Relaxed structures: monolayer SnS2 on Cd(0001)

The learned potential PET-MAD placed the sheet on the contact. DFT then relaxed the sheet and the contact's outer planes.

The sheet on a slab of the contact (Cd76S24Sn12), relaxed in r2SCAN+rVV10:
112
Lattice="0 12.662 0 -10.9656 -6.331 0 0 0 29.0263" pbc="T T F"
Cd -8.272 -4.332 7.224
Cd -10.004 -1.999 7.224
Cd -7.118 -1.666 7.224
Cd -4.232 -1.333 7.224
Cd -8.849 0.666 7.224
Cd -5.964 1 7.224
Cd -3.078 1.333 7.224
Cd -0.192 1.666 7.224
Cd -10.581 2.999 7.224
Cd -7.695 3.332 7.224
Cd -4.809 3.665 7.224
Cd -1.924 3.998 7.224
Cd -9.427 5.665 7.224
Cd -6.541 5.998 7.224
Cd -3.655 6.331 7.224
Cd -0.769 6.664 7.224
Cd -5.387 8.664 7.224
Cd -2.501 8.997 7.224
Cd -1.347 11.662 7.224
Cd -9.811 -3.665 10.079
Cd -6.926 -3.332 10.079
Cd -8.657 -1 10.079
Cd -5.771 -0.666 10.079
Cd -2.886 -0.333 10.079
Cd 0 0 10.079
Cd -10.389 1.333 10.079
Cd -7.503 1.666 10.079
Cd -4.617 1.999 10.079
Cd -1.731 2.333 10.079
Cd -9.234 3.998 10.079
Cd -6.349 4.332 10.079
Cd -3.463 4.665 10.079
Cd -0.577 4.998 10.079
Cd -8.08 6.664 10.079
Cd -5.194 6.997 10.079
Cd -2.309 7.331 10.079
Cd -4.04 9.663 10.079
Cd -1.154 9.996 10.079
Cd -8.272 -4.332 12.883
Cd -10.004 -1.999 12.883
Cd -7.118 -1.666 12.883
Cd -4.232 -1.333 12.883
Cd -8.849 0.666 12.883
Cd -5.964 1 12.883
Cd -3.078 1.333 12.883
Cd -0.192 1.666 12.883
Cd -10.581 2.999 12.883
Cd -7.695 3.332 12.883
Cd -4.809 3.665 12.883
Cd -1.924 3.998 12.883
Cd -9.427 5.665 12.883
Cd -6.541 5.998 12.883
Cd -3.655 6.331 12.883
Cd -0.769 6.664 12.883
Cd -5.387 8.664 12.883
Cd -2.501 8.997 12.883
Cd -1.347 11.662 12.883
Cd -9.818 -3.666 15.738
Cd -6.93 -3.331 15.715
Cd -8.655 -0.99 15.717
Cd -10.391 1.338 15.717
Cd -8.083 6.665 15.72
Cd -2.31 7.325 15.747
Cd -1.165 9.997 15.745
Cd -0.015 0 15.796
Cd -9.236 4.004 15.768
Cd -5.193 6.99 15.763
Cd -4.051 9.665 15.793
Cd -0.572 4.996 15.874
Cd -5.793 -0.675 16.082
Cd -2.894 -0.347 16.091
Cd -7.526 1.675 16.082
Cd -4.624 2.002 16.131
Cd -1.722 2.327 16.122
Cd -6.358 4.348 16.082
Cd -3.457 4.674 16.099
S -8.398 -4.312 18.855
S -10.249 -1.152 18.868
S -6.539 -1.121 18.898
S -2.905 -1.107 18.916
S -8.361 2.003 18.894
S -1.113 2.029 18.926
S -10.211 5.183 18.868
S -6.546 5.154 18.903
S -2.935 5.169 18.922
S -4.729 8.368 18.868
S -1.087 8.356 18.861
S -4.728 2.022 18.979
Sn -10.201 -5.375 20.389
Sn -8.408 -2.211 20.374
Sn -4.74 -2.195 20.408
Sn -10.233 0.954 20.369
Sn -8.385 4.129 20.396
Sn -1.085 4.131 20.426
Sn -6.562 7.315 20.377
Sn -2.916 7.318 20.386
Sn -1.064 10.462 20.382
Sn -6.57 0.96 20.457
Sn -2.904 0.965 20.482
Sn -4.739 4.139 20.474
S -6.575 -3.248 21.845
S -10.212 3.061 21.837
S -8.376 6.24 21.845
S -1.093 6.255 21.849
S -2.9 9.423 21.848
S -10.217 -3.265 21.854
S -8.422 -0.11 21.852
S -4.742 -0.106 21.906
S -1.046 -0.103 21.872
S -6.583 3.078 21.899
S -2.899 3.089 21.918
S -4.742 6.279 21.867

The sheet on a slab of the contact (Cd95S24Sn12), relaxed in r2SCAN+rVV10:
131
Lattice="0 12.662 0 -10.9656 -6.331 0 0 0 32.0194" pbc="T T F"
Cd -9.811 -3.665 7.398
Cd -6.926 -3.332 7.398
Cd -8.657 -1 7.398
Cd -5.771 -0.666 7.398
Cd -2.886 -0.333 7.398
Cd 0 0 7.398
Cd -10.389 1.333 7.398
Cd -7.503 1.666 7.398
Cd -4.617 1.999 7.398
Cd -1.731 2.333 7.398
Cd -9.234 3.998 7.398
Cd -6.349 4.332 7.398
Cd -3.463 4.665 7.398
Cd -0.577 4.998 7.398
Cd -8.08 6.664 7.398
Cd -5.194 6.997 7.398
Cd -2.309 7.331 7.398
Cd -4.04 9.663 7.398
Cd -1.154 9.996 7.398
Cd -8.272 -4.332 10.239
Cd -10.004 -1.999 10.239
Cd -7.118 -1.666 10.239
Cd -4.232 -1.333 10.239
Cd -8.849 0.666 10.239
Cd -5.964 1 10.239
Cd -3.078 1.333 10.239
Cd -0.192 1.666 10.239
Cd -10.581 2.999 10.239
Cd -7.695 3.332 10.239
Cd -4.809 3.665 10.239
Cd -1.924 3.998 10.239
Cd -9.427 5.665 10.239
Cd -6.541 5.998 10.239
Cd -3.655 6.331 10.239
Cd -0.769 6.664 10.239
Cd -5.387 8.664 10.239
Cd -2.501 8.997 10.239
Cd -1.347 11.662 10.239
Cd -9.811 -3.665 13.011
Cd -6.926 -3.332 13.011
Cd -8.657 -1 13.011
Cd -5.771 -0.666 13.011
Cd -2.886 -0.333 13.011
Cd 0 0 13.011
Cd -10.389 1.333 13.011
Cd -7.503 1.666 13.011
Cd -4.617 1.999 13.011
Cd -1.731 2.333 13.011
Cd -9.234 3.998 13.011
Cd -6.349 4.332 13.011
Cd -3.463 4.665 13.011
Cd -0.577 4.998 13.011
Cd -8.08 6.664 13.011
Cd -5.194 6.997 13.011
Cd -2.309 7.331 13.011
Cd -4.04 9.663 13.011
Cd -1.154 9.996 13.011
Cd -8.272 -4.332 15.821
Cd -10.004 -1.999 15.821
Cd -7.118 -1.666 15.821
Cd -4.232 -1.333 15.821
Cd -8.849 0.666 15.821
Cd -5.964 1 15.821
Cd -3.078 1.333 15.821
Cd -0.192 1.666 15.821
Cd -10.581 2.999 15.821
Cd -7.695 3.332 15.821
Cd -4.809 3.665 15.821
Cd -1.924 3.998 15.821
Cd -9.427 5.665 15.821
Cd -6.541 5.998 15.821
Cd -3.655 6.331 15.821
Cd -0.769 6.664 15.821
Cd -5.387 8.664 15.821
Cd -2.501 8.997 15.821
Cd -1.347 11.662 15.821
Cd -6.926 -3.331 18.622
Cd -8.648 -0.99 18.632
Cd -10.385 1.337 18.614
Cd -8.08 6.665 18.633
Cd -9.814 -3.666 18.672
Cd -0.011 -0.001 18.714
Cd -9.232 4.004 18.665
Cd -5.19 6.988 18.685
Cd -2.304 7.32 18.663
Cd -4.048 9.661 18.706
Cd -1.164 9.995 18.668
Cd -0.566 4.994 18.787
Cd -5.786 -0.673 18.98
Cd -2.894 -0.342 18.965
Cd -7.516 1.675 18.975
Cd -4.622 2 19.033
Cd -1.722 2.327 19.035
Cd -6.353 4.345 18.994
Cd -3.454 4.666 18.981
S -8.394 -4.312 21.676
S -10.249 -1.15 21.692
S -6.53 -1.111 21.736
S -8.35 2.004 21.732
S -6.536 5.149 21.741
S -10.206 5.185 21.694
S -4.722 8.373 21.693
S -1.082 8.36 21.684
S -2.902 -1.097 21.758
S -4.722 2.023 21.833
S -1.118 2.03 21.768
S -2.935 5.165 21.762
Sn -10.194 -5.374 23.224
Sn -8.405 -2.21 23.207
Sn -4.735 -2.192 23.25
Sn -10.23 0.955 23.202
Sn -8.381 4.131 23.237
Sn -6.557 7.319 23.21
Sn -2.911 7.323 23.219
Sn -1.058 10.465 23.217
Sn -6.568 0.961 23.311
Sn -2.898 0.965 23.34
Sn -4.733 4.143 23.329
Sn -1.08 4.134 23.268
S -10.212 -3.266 24.69
S -6.572 -3.245 24.681
S -8.424 -0.111 24.692
S -1.034 -0.104 24.715
S -10.208 3.061 24.673
S -6.581 3.081 24.748
S -8.369 6.243 24.681
S -4.738 6.289 24.707
S -1.09 6.26 24.686
S -2.893 9.425 24.684
S -4.738 -0.108 24.757
S -2.891 3.093 24.769
